Relaxed structures from a DFT study of B on Si's site next to Te on Si's site in Si (Fd-3m)

They can include metastable forms and reference structures, such as a clean host or a free molecule. Learned potentials proposed many of the starting structures, and made any amorphous part.

A periodic cell (BSi254Te, net moment 1 μB), relaxed in r2SCAN:
256
Lattice="-10.8885 10.8885 10.8885 10.8885 -10.8885 10.8885 10.8885 10.8885 -10.8885" pbc="T T T"
Si 9.527 9.527 -9.526
Si 8.165 10.888 -8.166
Si 6.805 9.527 -6.805
Si 9.52 12.25 -6.8
Si 8.168 8.163 -5.449
Si 5.442 10.889 -5.443
Si 8.154 13.609 -5.435
Si 5.439 16.33 -5.44
Si 14.973 4.1 -4.072
Si 6.805 6.805 -4.087
Si 12.247 6.79 -4.102
Si 9.531 9.525 -4.091
Si 6.786 12.252 -4.068
Si 4.078 14.97 -4.078
Si 10.884 2.726 -2.721
Si 16.33 2.726 -2.721
Si 8.167 5.443 -2.728
Si 13.607 5.456 -2.714
Si 5.443 8.167 -2.729
Si 10.889 8.157 -2.734
Si 2.721 10.889 -2.718
Si 8.174 10.891 -2.734
Si 5.414 13.607 -2.695
Si 2.717 16.316 -2.705
Si 9.525 1.361 -1.36
Si 14.971 1.364 -1.357
Si 6.806 4.083 -1.366
Si 12.249 4.085 -1.36
Si 4.084 6.794 -1.378
Si 9.527 6.804 -1.366
Si 6.816 9.526 -1.378
Si 12.248 9.522 -1.368
Si 6.794 14.97 -1.359
Si 4.078 17.688 -1.359
Si 1.339 9.591 -1.321
Si 4.019 12.272 -1.321
Si 1.356 14.949 -1.338
Si 0.001 -0.001 0.002
Si 5.439 0 0.002
Si 10.883 0 0.002
Si 16.331 0 0.001
Si 2.722 2.72 -0.004
Si 8.164 2.723 0
Si 13.61 2.727 0.002
Si 5.441 5.443 -0.003
Si 10.887 5.446 0
Si 2.694 8.145 -0.043
Si 8.167 8.169 -0.003
Si 5.465 10.916 -0.043
Si 5.414 16.306 0.004
Si 2.72 19.052 0.002
Si 0.103 11.048 0.103
Si 2.562 13.507 0.103
Si 4.213 9.397 1.211
B 1.21 12.4 1.211
Si -1.322 9.591 1.339
Si 4.019 14.932 1.339
Si 4.08 -1.362 1.362
Si 14.974 -1.364 1.363
Si 1.362 1.36 1.363
Si 6.804 1.36 1.361
Si 12.25 1.359 1.362
Si 17.692 1.362 1.362
Si 4.083 4.08 1.358
Si 9.53 4.08 1.36
Si 14.976 4.09 1.36
Si 1.358 6.802 1.359
Si 6.812 6.798 1.354
Si 12.25 6.806 1.361
Si 9.53 9.527 1.358
Si 6.808 12.252 1.359
Si -1.339 14.949 1.357
Si 1.358 17.688 1.358
Te 2.608 11.002 2.609
Si 0.103 13.507 2.562
Si 5.442 -2.723 2.722
Si 10.89 -2.718 2.722
Si 2.724 0 2.724
Si 8.165 0 2.723
Si 13.612 -0.002 2.723
Si -0.005 2.72 2.723
Si 5.443 2.721 2.722
Si 10.89 2.72 2.723
Si 16.328 2.72 2.722
Si 2.718 5.438 2.719
Si 8.171 5.439 2.724
Si 13.61 5.445 2.723
Si -0.044 8.145 2.694
Si 5.464 8.146 2.742
Si 10.889 8.167 2.722
Si -2.718 10.889 2.722
Si 8.172 10.892 2.719
Si 5.465 13.654 2.694
Si -2.706 16.316 2.718
Si 2.721 16.328 2.722
Si 0.001 19.052 2.72
Si -1.322 12.272 4.02
Si 1.338 14.932 4.02
Si 9.531 -4.075 4.085
Si 14.972 -4.083 4.084
Si 1.361 -1.362 4.081
Si 6.805 -1.362 4.084
Si 12.249 -1.359 4.084
Si 4.086 1.359 4.087
Si 9.527 1.36 4.084
Si 14.969 1.361 4.084
Si 1.357 4.08 4.084
Si 6.805 4.08 4.083
Si 12.25 4.083 4.084
Si 17.685 4.079 4.085
Si -1.379 6.794 4.085
Si 4.082 6.793 4.083
Si 9.53 6.805 4.083
Si 6.817 9.528 4.083
Si -4.078 14.97 4.079
Si -1.36 17.688 4.079
Si 4.079 17.694 4.08
Si 1.21 9.397 4.214
Si 4.213 12.4 4.214
Si 5.443 -5.437 5.443
Si 2.721 -2.723 5.443
Si 8.168 -2.717 5.448
Si 13.61 -2.721 5.445
Si 0.001 0 5.44
Si 10.889 0.002 5.447
Si 2.721 2.721 5.444
Si 8.166 2.721 5.445
Si 13.608 2.721 5.447
Si -0.004 5.443 5.442
Si 5.446 5.44 5.447
Si 10.889 5.444 5.445
Si -2.73 8.167 5.443
Si 8.17 8.164 5.447
Si -5.444 10.889 5.443
Si -2.696 13.607 5.414
Si -5.441 16.33 5.44
Si 0.003 16.306 5.414
Si 10.889 -5.432 5.453
Si 5.45 0 5.45
Si 2.741 8.146 5.465
Si 13.61 8.16 5.45
Si -0.044 10.916 5.466
Si 5.464 10.869 5.465
Si 2.694 13.654 5.466
Si 9.527 -6.801 6.806
Si 6.805 -4.079 6.806
Si 12.247 -4.064 6.821
Si 4.083 -1.362 6.806
Si 9.528 -1.357 6.811
Si 14.968 -1.358 6.805
Si 1.36 1.36 6.805
Si 6.815 1.36 6.815
Si 12.246 1.364 6.811
Si -1.366 4.083 6.806
Si 4.082 4.08 6.806
Si 9.525 4.085 6.803
Si -4.088 6.805 6.806
Si 1.353 6.798 6.813
Si 6.804 6.806 6.805
Si 12.25 6.795 6.815
Si -6.805 9.527 6.806
Si -1.379 9.526 6.817
Si 4.082 9.528 6.818
Si 9.53 9.528 6.806
Si -4.069 12.252 6.787
Si 1.358 12.252 6.809
Si 6.812 12.257 6.813
Si -1.36 14.97 6.795
Si 10.887 -8.166 8.165
Si 13.607 -5.452 8.155
Si 8.167 -5.438 8.168
Si 5.447 -2.717 8.169
Si 10.892 -2.692 8.193
Si 2.722 0 8.166
Si 8.183 0.005 8.183
Si -0.001 2.723 8.165
Si 5.444 2.721 8.167
Si 10.882 2.728 8.168
Si -2.729 5.443 8.168
Si 2.724 5.439 8.172
Si 8.165 5.445 8.166
Si -5.45 8.163 8.169
Si -0.004 8.169 8.168
Si 5.446 8.164 8.171
Si 10.889 8.166 8.167
Si -8.167 10.888 8.166
Si -2.735 10.891 8.174
Si 2.718 10.892 8.173
Si 8.171 10.886 8.172
Si -5.436 13.609 8.154
Si 9.53 -9.527 9.531
Si 6.806 -6.801 9.528
Si 12.249 -6.806 9.525
Si 4.085 -4.075 9.532
Si 9.529 -4.072 9.529
Si 6.81 -1.357 9.529
Si -1.361 1.361 9.525
Si 4.083 1.36 9.528
Si 1.36 4.08 9.531
Si 6.802 4.085 9.526
Si -1.366 6.804 9.528
Si 4.082 6.805 9.531
Si 9.525 6.808 9.526
Si -9.527 9.527 9.528
Si -4.092 9.525 9.532
Si 1.357 9.527 9.531
Si 6.805 9.528 9.531
Si -6.801 12.25 9.521
Si 9.549 1.366 9.55
Si 8.164 -8.166 10.888
Si 5.453 -5.432 10.89
Si 10.884 -5.445 10.885
Si 2.721 -2.718 10.89
Si 8.193 -2.692 10.892
Si 0.001 0 10.884
Si 5.446 0.002 10.89
Si -2.722 2.726 10.885
Si 2.723 2.72 10.891
Si 8.167 2.728 10.883
Si -0.001 5.446 10.888
Si 5.444 5.444 10.89
Si 10.882 5.443 10.883
Si -2.735 8.157 10.89
Si 2.721 8.167 10.89
Si 8.166 8.166 10.89
Si 9.525 -6.806 12.249
Si 6.82 -4.064 12.247
Si 6.81 1.364 12.247
Si -1.361 4.085 12.249
Si -4.103 6.79 12.247
Si -1.369 9.522 12.249
Si 4.083 -1.359 12.25
Si 1.361 1.359 12.251
Si 4.083 4.083 12.251
Si 1.36 6.806 12.25
Si 6.815 6.795 12.251
Si 8.154 -5.452 13.608
Si 5.444 -2.721 13.611
Si 2.722 -0.002 13.613
Si 0.001 2.727 13.611
Si 5.446 2.721 13.609
Si 2.722 5.445 13.611
Si -2.715 5.456 13.608
Si 5.45 8.16 13.611
Si 4.083 -4.083 14.973
Si 1.362 -1.364 14.975
Si 6.804 -1.358 14.968
Si -1.358 1.364 14.972
Si 4.083 1.361 14.969
Si -4.073 4.1 14.974
Si 1.36 4.09 14.977
Si 0.001 0 16.332
Si -2.721 2.726 16.33
Si 2.721 2.72 16.329
Si 1.361 1.362 17.693
Si 4.085 4.079 17.686
